Relaxed crystal structures

LiCu3Ge2O6 (C2/m), relaxed in r2SCAN:
{"group": "C2/m", "cell": {"a": 5.017, "b": 8.689, "c": 5.955, "beta": 106.58}, "sites": [["Li", "2a", 0, 0, 0], ["Ge", "4g", 0, 0.3334, 0], ["Cu", "2d", 0, 0.5, 0.5], ["Cu", "4h", 0, 0.1769, 0.5], ["O", "4i", 0.4212, 0, 0.1766], ["O", "8j", 0.8795, 0.1801, 0.1761]]}

Cu3GeO4 (C2/m), relaxed in r2SCAN:
{"group": "C2/m", "cell": {"a": 11.574, "b": 2.87, "c": 5.579, "beta": 104.57}, "sites": [["Ge", "2a", 0, 0, 0], ["Cu", "2d", 0, 0.5, 0.5], ["Cu", "4i", 0.2379, 0, 0.7929], ["O", "4i", 0.0734, 0, 0.7281], ["O", "4i", 0.5985, 0, 0.1577]]}

Cu2ZnGeO4 (P2/m), relaxed in r2SCAN:
{"group": "P2/m", "cell": {"a": 5.253, "b": 2.951, "c": 5.997, "beta": 108.64}, "sites": [["Ge", "1a", 0, 0, 0], ["Zn", "1e", 0.5, 0.5, 0], ["Cu", "1g", 0.5, 0, 0.5], ["Cu", "1f", 0, 0.5, 0.5], ["O", "2m", 0.3639, 0, 0.1744], ["O", "2n", 0.9208, 0.5, 0.1783]]}

Cu5MgGe2O8 (C2/m), relaxed in r2SCAN:
{"group": "C2/m", "cell": {"a": 11.528, "b": 2.911, "c": 10.735, "beta": 101.69}, "sites": [["Cu", "2a", 0, 0, 0], ["Mg", "2c", 0, 0, 0.5], ["Ge", "4i", 0.4809, 0, 0.2535], ["Cu", "4i", 0.7276, 0, 0.1511], ["Cu", "4i", 0.7566, 0, 0.634], ["O", "4i", 0.5647, 0, 0.1181], ["O", "4i", 0.0786, 0, 0.3391], ["O", "4i", 0.1101, 0, 0.8295], ["O", "4i", 0.5933, 0, 0.6073]]}

Cu5ZnGe6O18 (P2/m), relaxed in r2SCAN:
{"group": "P2/m", "cell": {"a": 25.641, "b": 2.957, "c": 4.82, "beta": 92.22}, "sites": [["Zn", "1f", 0, 0.5, 0.5], ["Cu", "1h", 0.5, 0.5, 0.5], ["Cu", "2n", 0.1674, 0.5, 0.4216], ["Cu", "2n", 0.3338, 0.5, 0.4679], ["Ge", "2m", 0.0772, 0, 0.0375], ["Ge", "2m", 0.2497, 0, 0.8653], ["Ge", "2m", 0.4167, 0, 0.0623], ["O", "2n", 0.0728, 0.5, 0.8283], ["O", "2n", 0.249, 0.5, 0.0707], ["O", "2n", 0.4166, 0.5, 0.8569], ["O", "2m", 0.029, 0, 0.2784], ["O", "2m", 0.1389, 0, 0.2056], ["O", "2m", 0.1949, 0, 0.6387], ["O", "2m", 0.3065, 0, 0.6758], ["O", "2m", 0.361, 0, 0.2597], ["O", "2m", 0.4726, 0, 0.281]]}

Cu7MgGe8O24 (P2/m), relaxed in r2SCAN:
{"group": "P2/m", "cell": {"a": 34.324, "b": 2.956, "c": 4.809, "beta": 92.45}, "sites": [["Mg", "1f", 0, 0.5, 0.5], ["Cu", "1h", 0.5, 0.5, 0.5], ["Cu", "2n", 0.1258, 0.5, 0.3749], ["Cu", "2n", 0.251, 0.5, 0.427], ["Cu", "2n", 0.3754, 0.5, 0.4619], ["Ge", "2m", 0.0555, 0, 0.0222], ["Ge", "2m", 0.1878, 0, 0.8199], ["Ge", "2m", 0.3129, 0, 0.0226], ["Ge", "2m", 0.4377, 0, 0.9023], ["O", "2n", 0.0504, 0.5, 0.8119], ["O", "2n", 0.1869, 0.5, 0.0259], ["O", "2n", 0.3129, 0.5, 0.8165], ["O", "2n", 0.4377, 0.5, 0.1084], ["O", "2m", 0.0225, 0, 0.2804], ["O", "2m", 0.1034, 0, 0.1625], ["O", "2m", 0.1471, 0, 0.5891], ["O", "2m", 0.2304, 0, 0.6344], ["O", "2m", 0.2714, 0, 0.2195], ["O", "2m", 0.3548, 0, 0.2424], ["O", "2m", 0.396, 0, 0.6814], ["O", "2m", 0.4794, 0, 0.707]]}

Cu7MgGe8O24 (P2/m), relaxed in PBEsol:
{"group": "P2/m", "cell": {"a": 18.279, "b": 2.965, "c": 9.619, "beta": 108.36}, "sites": [["Mg", "1b", 0, 0.5, 0], ["Cu", "1f", 0, 0.5, 0.5], ["Cu", "2n", 0.5054, 0.5, 0.2541], ["Cu", "2n", 0.2549, 0.5, 0.1015], ["Cu", "2n", 0.243, 0.5, 0.5884], ["Ge", "2m", 0.12, 0, 0.8403], ["Ge", "2m", 0.1078, 0, 0.3272], ["Ge", "2m", 0.6321, 0, 0.1283], ["Ge", "2m", 0.6208, 0, 0.6162], ["O", "2n", 0.117, 0.5, 0.7334], ["O", "2n", 0.0993, 0.5, 0.2175], ["O", "2n", 0.6331, 0.5, 0.0254], ["O", "2n", 0.6218, 0.5, 0.5127], ["O", "2m", 0.0471, 0, 0.9194], ["O", "2m", 0.0347, 0, 0.4094], ["O", "2m", 0.5463, 0, 0.1751], ["O", "2m", 0.5368, 0, 0.6692], ["O", "2m", 0.2119, 0, 0.9759], ["O", "2m", 0.1993, 0, 0.4604], ["O", "2m", 0.7136, 0, 0.2869], ["O", "2m", 0.7039, 0, 0.7704]]}

Cu2MgGeO4 (P2/m), relaxed in PBEsol:
{"group": "P2/m", "cell": {"a": 5.191, "b": 2.968, "c": 5.96, "beta": 108.46}, "sites": [["Ge", "1a", 0, 0, 0], ["Mg", "1e", 0.5, 0.5, 0], ["Cu", "1g", 0.5, 0, 0.5], ["Cu", "1f", 0, 0.5, 0.5], ["O", "2m", 0.3682, 0, 0.1744], ["O", "2n", 0.9135, 0.5, 0.1778]]}

Cu3GeO4 (P2/m), relaxed in r2SCANh:
{"group": "P2/m", "cell": {"a": 5.403, "b": 2.872, "c": 5.966, "beta": 109.9}, "sites": [["Ge", "1a", 0, 0, 0], ["Cu", "1e", 0.5, 0.5, 0], ["Cu", "1g", 0.5, 0, 0.5], ["Cu", "1f", 0, 0.5, 0.5], ["O", "2m", 0.3715, 0, 0.1639], ["O", "2n", 0.9511, 0.5, 0.1855]]}

Cu7MgGe8O24 (P2/m), relaxed in PBEsol:
{"group": "P2/m", "cell": {"a": 17.31, "b": 5.923, "c": 4.816, "beta": 93.49}, "sites": [["Mg", "1c", 0, 0, 0.5], ["Cu", "1f", 0, 0.5, 0.5], ["Cu", "1g", 0.5, 0, 0.5], ["Cu", "1h", 0.5, 0.5, 0.5], ["Cu", "2m", 0.2507, 0, 0.4397], ["Cu", "2n", 0.2502, 0.5, 0.4378], ["Ge", "4o", 0.1144, 0.2519, 0.0527], ["Ge", "4o", 0.3748, 0.2501, 0.8843], ["O", "2m", 0.104, 0, 0.8422], ["O", "2n", 0.1115, 0.5, 0.841], ["O", "2m", 0.3736, 0, 0.0919], ["O", "2n", 0.3736, 0.5, 0.0923], ["O", "4o", 0.0422, 0.2545, 0.2886], ["O", "4o", 0.207, 0.2478, 0.2272], ["O", "4o", 0.2922, 0.2504, 0.6521], ["O", "4o", 0.4598, 0.25, 0.7007]]}

Cu4MgZnGe2O8 (P2/m), relaxed in PBEsol:
{"group": "P2/m", "cell": {"a": 10.437, "b": 2.963, "c": 5.973, "beta": 108.53}, "sites": [["Mg", "1b", 0, 0.5, 0], ["Zn", "1e", 0.5, 0.5, 0], ["Ge", "2m", 0.2484, 0, -0.002], ["Cu", "1c", 0, 0, 0.5], ["Cu", "1g", 0.5, 0, 0.5], ["Cu", "2n", 0.249, 0.5, 0.4983], ["O", "2m", 0.432, 0, 0.1752], ["O", "2m", 0.9351, 0, 0.1748], ["O", "2n", 0.2063, 0.5, 0.1766], ["O", "2n", 0.7099, 0.5, 0.1803]]}

Cu2MgGeO4 (C2/m), relaxed in r2SCAN:
{"group": "C2/m", "cell": {"a": 11.477, "b": 2.954, "c": 5.202, "beta": 98.22}, "sites": [["Ge", "2a", 0, 0, 0], ["Mg", "2d", 0, 0.5, 0.5], ["Cu", "4i", 0.247, 0, 0.7775], ["O", "4i", 0.085, 0, 0.7223], ["O", "4i", 0.5896, 0, 0.1768]]}
